Relaxed crystal structures

GdAl7Nb8O32 (Pm), relaxed in r2SCAN:
{"group": "Pm", "cell": {"a": 12.337, "b": 7.59, "c": 6.534, "beta": 106.99}, "sites": [["Gd", "1a", 0.1912, 0, 0.2724], ["Al", "1b", 0.2064, 0.5, 0.3268], ["Al", "1a", 0.7919, 0, 0.6701], ["Al", "1b", 0.7992, 0.5, 0.6786], ["Al", "2c", 0.7021, 0.2571, 0.3232], ["Al", "2c", 0.2997, 0.2482, 0.6852], ["Nb", "1a", 0.0881, 0, 0.6912], ["Nb", "1b", 0.1053, 0.5, 0.737], ["Nb", "1a", 0.875, 0, 0.2489], ["Nb", "1b", 0.8978, 0.5, 0.263], ["Nb", "2c", 0.6052, 0.2508, 0.7396], ["Nb", "2c", 0.405, 0.2541, 0.2685], ["O", "1a", 0.0334, 0, 0.3519], ["O", "1b", 0.0585, 0.5, 0.3571], ["O", "1a", 0.9259, 0, 0.6067], ["O", "1b", 0.9447, 0.5, 0.638], ["O", "2c", 0.5622, 0.2606, 0.3662], ["O", "2c", 0.446, 0.2493, 0.6452], ["O", "1a", 0.0822, 0, 0.9587], ["O", "1b", 0.147, 0.5, 0.0264], ["O", "1a", 0.846, 0, 0.9625], ["O", "1b", 0.8614, 0.5, 0.9752], ["O", "2c", 0.6408, 0.2514, 0.0265], ["O", "2c", 0.3579, 0.2502, 0.9794], ["O", "1a", 0.2603, 0, 0.656], ["O", "1b", 0.2618, 0.5, 0.6519], ["O", "1a", 0.7287, 0, 0.3487], ["O", "1b", 0.7398, 0.5, 0.3623], ["O", "2c", 0.7606, 0.25, 0.6386], ["O", "2c", 0.2507, 0.2682, 0.3684], ["O", "1a", 0.3806, 0, 0.2969], ["O", "1b", 0.3714, 0.5, 0.2981], ["O", "1a", 0.6384, 0, 0.6984], ["O", "1b", 0.6454, 0.5, 0.7111], ["O", "2c", 0.8524, 0.2544, 0.2879], ["O", "2c", 0.1392, 0.2494, 0.6939]]}

MnAl7Nb7WO32 (Pm), relaxed in r2SCAN:
{"group": "Pm", "cell": {"a": 12.189, "b": 7.569, "c": 6.509, "beta": 107.54}, "sites": [["Mn", "1a", 0.1948, 0, 0.2967], ["Al", "1b", 0.2057, 0.5, 0.3258], ["Al", "1a", 0.794, 0, 0.6725], ["Al", "1b", 0.7979, 0.5, 0.6771], ["Al", "2c", 0.7009, 0.2539, 0.3235], ["Al", "2c", 0.2986, 0.2486, 0.6787], ["W", "1a", 0.098, 0, 0.7076], ["Nb", "1b", 0.1047, 0.5, 0.7358], ["Nb", "1a", 0.8846, 0, 0.2526], ["Nb", "1b", 0.8961, 0.5, 0.2624], ["Nb", "2c", 0.6047, 0.2502, 0.7376], ["Nb", "2c", 0.397, 0.2506, 0.264], ["O", "1a", 0.0442, 0, 0.363], ["O", "1b", 0.0578, 0.5, 0.3597], ["O", "1a", 0.9398, 0, 0.6322], ["O", "1b", 0.9436, 0.5, 0.6379], ["O", "2c", 0.5586, 0.2557, 0.3655], ["O", "2c", 0.4442, 0.2469, 0.6448], ["O", "1a", 0.1193, 0, 0.9833], ["O", "1b", 0.144, 0.5, 0.0243], ["O", "1a", 0.8558, 0, 0.9657], ["O", "1b", 0.8602, 0.5, 0.9739], ["O", "2c", 0.6415, 0.2492, 0.0266], ["O", "2c", 0.3546, 0.2537, 0.974], ["O", "1a", 0.2588, 0, 0.6645], ["O", "1b", 0.2598, 0.5, 0.6511], ["O", "1a", 0.7346, 0, 0.3568], ["O", "1b", 0.7377, 0.5, 0.3599], ["O", "2c", 0.7629, 0.2499, 0.6403], ["O", "2c", 0.2443, 0.2616, 0.3677], ["O", "1a", 0.3707, 0, 0.2943], ["O", "1b", 0.3643, 0.5, 0.3005], ["O", "1a", 0.6411, 0, 0.7014], ["O", "1b", 0.6438, 0.5, 0.7082], ["O", "2c", 0.8554, 0.2518, 0.2939], ["O", "2c", 0.134, 0.2447, 0.6922]]}

MnAl7Nb7WO32 (Pm), relaxed in r2SCAN0:
{"group": "Pm", "cell": {"a": 12.109, "b": 7.531, "c": 6.465, "beta": 107.47}, "sites": [["Mn", "1a", 0.1949, 0, 0.2983], ["Al", "1b", 0.2059, 0.5, 0.3255], ["Al", "1a", 0.7936, 0, 0.6723], ["Al", "1b", 0.7981, 0.5, 0.6777], ["Al", "2c", 0.7007, 0.2544, 0.3233], ["Al", "2c", 0.2988, 0.2487, 0.6792], ["W", "1a", 0.0972, 0, 0.7063], ["Nb", "1b", 0.1048, 0.5, 0.7355], ["Nb", "1a", 0.8834, 0, 0.2518], ["Nb", "1b", 0.896, 0.5, 0.2628], ["Nb", "2c", 0.6049, 0.2503, 0.7375], ["Nb", "2c", 0.3971, 0.2506, 0.2643], ["O", "1a", 0.0424, 0, 0.3628], ["O", "1b", 0.0577, 0.5, 0.3598], ["O", "1a", 0.9393, 0, 0.6318], ["O", "1b", 0.9436, 0.5, 0.6372], ["O", "2c", 0.5586, 0.2562, 0.3662], ["O", "2c", 0.4445, 0.2472, 0.645], ["O", "1a", 0.1195, 0, 0.9801], ["O", "1b", 0.1441, 0.5, 0.0231], ["O", "1a", 0.8549, 0, 0.966], ["O", "1b", 0.8603, 0.5, 0.975], ["O", "2c", 0.6416, 0.2491, 0.0259], ["O", "2c", 0.3542, 0.2534, 0.9749], ["O", "1a", 0.2579, 0, 0.6645], ["O", "1b", 0.2593, 0.5, 0.652], ["O", "1a", 0.7348, 0, 0.3565], ["O", "1b", 0.7382, 0.5, 0.3599], ["O", "2c", 0.7624, 0.2499, 0.6405], ["O", "2c", 0.2454, 0.2629, 0.368], ["O", "1a", 0.3725, 0, 0.2952], ["O", "1b", 0.3653, 0.5, 0.3002], ["O", "1a", 0.6406, 0, 0.7011], ["O", "1b", 0.6438, 0.5, 0.7085], ["O", "2c", 0.8554, 0.2519, 0.2938], ["O", "2c", 0.1332, 0.2445, 0.6907]]}

MnAl7Nb8O31F (Pm), relaxed in r2SCAN:
{"group": "Pm", "cell": {"a": 12.227, "b": 7.579, "c": 6.506, "beta": 107.42}, "sites": [["Mn", "1a", 0.1997, 0, 0.3044], ["Al", "1b", 0.206, 0.5, 0.3278], ["Al", "1a", 0.7926, 0, 0.6708], ["Al", "1b", 0.7982, 0.5, 0.6779], ["Al", "2c", 0.7001, 0.2554, 0.3226], ["Al", "2c", 0.2992, 0.2487, 0.6806], ["Nb", "1a", 0.0941, 0, 0.6823], ["Nb", "1b", 0.105, 0.5, 0.7388], ["Nb", "1a", 0.8809, 0, 0.2522], ["Nb", "1b", 0.8966, 0.5, 0.264], ["Nb", "2c", 0.6044, 0.2506, 0.7369], ["Nb", "2c", 0.3976, 0.2514, 0.2647], ["O", "1a", 0.0436, 0, 0.358], ["O", "1b", 0.0577, 0.5, 0.3615], ["O", "1a", 0.9351, 0, 0.629], ["O", "1b", 0.9435, 0.5, 0.6383], ["O", "2c", 0.5586, 0.257, 0.3655], ["O", "2c", 0.4445, 0.2485, 0.6438], ["F", "1a", 0.1096, 0, 0.9886], ["O", "1b", 0.1437, 0.5, 0.0272], ["O", "1a", 0.852, 0, 0.966], ["O", "1b", 0.8605, 0.5, 0.9752], ["O", "2c", 0.6413, 0.2501, 0.0261], ["O", "2c", 0.357, 0.2544, 0.9753], ["O", "1a", 0.2628, 0, 0.6612], ["O", "1b", 0.2604, 0.5, 0.6504], ["O", "1a", 0.7324, 0, 0.3525], ["O", "1b", 0.738, 0.5, 0.36], ["O", "2c", 0.7617, 0.2498, 0.639], ["O", "2c", 0.2444, 0.2617, 0.367], ["O", "1a", 0.3709, 0, 0.2909], ["O", "1b", 0.3642, 0.5, 0.3002], ["O", "1a", 0.6401, 0, 0.7], ["O", "1b", 0.6444, 0.5, 0.7087], ["O", "2c", 0.8548, 0.2518, 0.2929], ["O", "2c", 0.1381, 0.2469, 0.702]]}

FeAl7Nb8O32 (Pm), relaxed in r2SCAN:
{"group": "Pm", "cell": {"a": 12.184, "b": 7.554, "c": 6.506, "beta": 107.7}, "sites": [["Fe", "1a", 0.1978, 0, 0.3137], ["Al", "1b", 0.2032, 0.5, 0.3245], ["Al", "1a", 0.7959, 0, 0.675], ["Al", "1b", 0.7982, 0.5, 0.6774], ["Al", "2c", 0.7013, 0.2525, 0.3237], ["Al", "2c", 0.2986, 0.2497, 0.6794], ["Nb", "1a", 0.1005, 0, 0.7238], ["Nb", "1b", 0.105, 0.5, 0.7371], ["Nb", "1a", 0.8882, 0, 0.2591], ["Nb", "1b", 0.8956, 0.5, 0.2634], ["Nb", "2c", 0.6047, 0.2502, 0.7379], ["Nb", "2c", 0.397, 0.2511, 0.2638], ["O", "1a", 0.0495, 0, 0.3619], ["O", "1b", 0.0572, 0.5, 0.3606], ["O", "1a", 0.9388, 0, 0.6334], ["O", "1b", 0.9432, 0.5, 0.638], ["O", "2c", 0.558, 0.2538, 0.3637], ["O", "2c", 0.4436, 0.249, 0.6399], ["O", "1a", 0.1321, 0, 0.0113], ["O", "1b", 0.1426, 0.5, 0.0264], ["O", "1a", 0.8555, 0, 0.9711], ["O", "1b", 0.8595, 0.5, 0.9746], ["O", "2c", 0.6406, 0.25, 0.0266], ["O", "2c", 0.3592, 0.2533, 0.975], ["O", "1a", 0.2639, 0, 0.6524], ["O", "1b", 0.2626, 0.5, 0.6439], ["O", "1a", 0.7346, 0, 0.3564], ["O", "1b", 0.7372, 0.5, 0.3597], ["O", "2c", 0.7623, 0.25, 0.6411], ["O", "2c", 0.2408, 0.2555, 0.3622], ["O", "1a", 0.3645, 0, 0.293], ["O", "1b", 0.36, 0.5, 0.2986], ["O", "1a", 0.6413, 0, 0.7021], ["O", "1b", 0.6432, 0.5, 0.7064], ["O", "2c", 0.8556, 0.2512, 0.2948], ["O", "2c", 0.1413, 0.2501, 0.6999]]}

MnAl7Nb8O31F (Cm), relaxed in r2SCAN:
{"group": "Cm", "cell": {"a": 13.035, "b": 7.578, "c": 12.229, "beta": 107.51}, "sites": [["Mn", "2a", 0.1578, 0, 0.1958], ["Al", "2a", 0.6606, 0, 0.2102], ["Al", "2a", 0.3371, 0, 0.7954], ["Al", "2a", 0.8378, 0, 0.7956], ["Al", "4b", 0.1614, 0.2506, 0.6999], ["Al", "4b", 0.3405, 0.2468, 0.2997], ["Nb", "2a", 0.3691, 0, 0.1021], ["Nb", "2a", 0.8436, 0, 0.098], ["Nb", "2a", 0.1293, 0, 0.888], ["Nb", "2a", 0.6285, 0, 0.8886], ["Nb", "4b", 0.3687, 0.2501, 0.6045], ["Nb", "4b", 0.1321, 0.2484, 0.3975], ["O", "2a", 0.1851, 0, 0.0445], ["O", "2a", 0.6793, 0, 0.0563], ["O", "2a", 0.3233, 0, 0.9408], ["O", "2a", 0.8127, 0, 0.9392], ["O", "4b", 0.183, 0.2529, 0.5586], ["O", "4b", 0.3219, 0.2478, 0.4447], ["F", "2a", 0.9961, 0, 0.1152], ["O", "2a", 0.5135, 0, 0.1413], ["O", "2a", 0.4857, 0, 0.8544], ["O", "2a", 0.985, 0, 0.859], ["O", "4b", 0.0131, 0.2491, 0.641], ["O", "4b", 0.4877, 0.2572, 0.3577], ["O", "2a", 0.3344, 0, 0.2627], ["O", "2a", 0.8214, 0, 0.2616], ["O", "2a", 0.1795, 0, 0.7354], ["O", "2a", 0.6773, 0, 0.7354], ["O", "4b", 0.3197, 0.2508, 0.762], ["O", "4b", 0.183, 0.2621, 0.2449], ["O", "2a", 0.1497, 0, 0.3696], ["O", "2a", 0.6452, 0, 0.3643], ["O", "2a", 0.3523, 0, 0.6426], ["O", "2a", 0.8525, 0, 0.6424], ["O", "4b", 0.1464, 0.2522, 0.854], ["O", "4b", 0.3523, 0.2528, 0.1394]]}

MnAl7Nb8O31F (Pm), relaxed in r2SCAN0:
{"group": "Pm", "cell": {"a": 12.145, "b": 7.54, "c": 6.458, "beta": 107.33}, "sites": [["Mn", "1a", 0.1992, 0, 0.3006], ["Al", "1b", 0.2063, 0.5, 0.3278], ["Al", "1a", 0.7924, 0, 0.6706], ["Al", "1b", 0.7985, 0.5, 0.6786], ["Al", "2c", 0.7, 0.2559, 0.3224], ["Al", "2c", 0.2993, 0.2482, 0.6808], ["Nb", "1a", 0.0935, 0, 0.6803], ["Nb", "1b", 0.1053, 0.5, 0.7387], ["Nb", "1a", 0.8798, 0, 0.2516], ["Nb", "1b", 0.8966, 0.5, 0.2646], ["Nb", "2c", 0.6046, 0.2506, 0.7368], ["Nb", "2c", 0.3978, 0.2515, 0.2651], ["O", "1a", 0.0424, 0, 0.3581], ["O", "1b", 0.0577, 0.5, 0.3619], ["O", "1a", 0.9346, 0, 0.627], ["O", "1b", 0.9437, 0.5, 0.6378], ["O", "2c", 0.5587, 0.2574, 0.3662], ["O", "2c", 0.4448, 0.2484, 0.6438], ["F", "1a", 0.1071, 0, 0.9854], ["O", "1b", 0.1439, 0.5, 0.0264], ["O", "1a", 0.8513, 0, 0.9664], ["O", "1b", 0.8606, 0.5, 0.9763], ["O", "2c", 0.6414, 0.2502, 0.0255], ["O", "2c", 0.3566, 0.2543, 0.9761], ["O", "1a", 0.2617, 0, 0.6609], ["O", "1b", 0.2598, 0.5, 0.651], ["O", "1a", 0.7324, 0, 0.352], ["O", "1b", 0.7387, 0.5, 0.3601], ["O", "2c", 0.7613, 0.2498, 0.6392], ["O", "2c", 0.2455, 0.2627, 0.3669], ["O", "1a", 0.3725, 0, 0.291], ["O", "1b", 0.3653, 0.5, 0.3002], ["O", "1a", 0.6398, 0, 0.7], ["O", "1b", 0.6443, 0.5, 0.709], ["O", "2c", 0.8549, 0.2518, 0.2927], ["O", "2c", 0.1374, 0.2465, 0.7018]]}

MnAl7Nb8O31F (P1), relaxed in r2SCAN:
{"group": "P1", "cell": {"a": 12.234, "b": 7.557, "c": 6.54, "alpha": 90.16, "beta": 107.71, "gamma": 90.11}, "sites": [["Mn", "1a", 0.1903, 0.9834, 0.2968], ["Al", "1a", 0.2032, 0.5089, 0.3232], ["Al", "1a", 0.7959, 0.0002, 0.6743], ["Al", "1a", 0.7991, 0.5003, 0.6776], ["Al", "1a", 0.7047, 0.2527, 0.3235], ["Al", "1a", 0.7007, 0.7463, 0.3238], ["Al", "1a", 0.3017, 0.2472, 0.6957], ["Al", "1a", 0.3005, 0.7544, 0.6815], ["Nb", "1a", 0.0982, 0.001, 0.7116], ["Nb", "1a", 0.1062, 0.5003, 0.7359], ["Nb", "1a", 0.8848, -0.0006, 0.2556], ["Nb", "1a", 0.8962, 0.5011, 0.2622], ["Nb", "1a", 0.6043, 0.25, 0.7381], ["Nb", "1a", 0.6055, 0.7496, 0.7393], ["Nb", "1a", 0.4063, 0.2488, 0.267], ["Nb", "1a", 0.3974, 0.748, 0.2654], ["O", "1a", 0.0421, 0.0055, 0.3555], ["O", "1a", 0.058, 0.5026, 0.3576], ["O", "1a", 0.9358, -0.0007, 0.6272], ["O", "1a", 0.9446, 0.5001, 0.6378], ["O", "1a", 0.5628, 0.2555, 0.3623], ["O", "1a", 0.5576, 0.7416, 0.3641], ["O", "1a", 0.4404, 0.2489, 0.6288], ["O", "1a", 0.4453, 0.7522, 0.6428], ["O", "1a", 0.1253, 0.0152, 0.9912], ["O", "1a", 0.1448, 0.4998, 0.0257], ["O", "1a", 0.8517, -0.0014, 0.9675], ["O", "1a", 0.8597, 0.5015, 0.9742], ["O", "1a", 0.6391, 0.2495, 0.0245], ["O", "1a", 0.6406, 0.75, 0.0266], ["O", "1a", 0.3677, 0.2552, 0.9795], ["O", "1a", 0.3592, 0.7441, 0.9775], ["O", "1a", 0.2657, 0.0044, 0.6545], ["O", "1a", 0.264, 0.4952, 0.6404], ["O", "1a", 0.7324, 0.0002, 0.356], ["O", "1a", 0.738, 0.4995, 0.3609], ["O", "1a", 0.7615, 0.2506, 0.6426], ["O", "1a", 0.7611, 0.7497, 0.64], ["F", "1a", 0.2318, 0.264, 0.3497], ["O", "1a", 0.2473, 0.7377, 0.3671], ["O", "1a", 0.3686, 0.0032, 0.2911], ["O", "1a", 0.3603, 0.4928, 0.2981], ["O", "1a", 0.6392, 0.0009, 0.6991], ["O", "1a", 0.6429, 0.4988, 0.7075], ["O", "1a", 0.854, 0.2534, 0.2917], ["O", "1a", 0.854, 0.7469, 0.294], ["O", "1a", 0.1435, 0.2535, 0.6935], ["O", "1a", 0.1441, 0.7489, 0.6969]]}
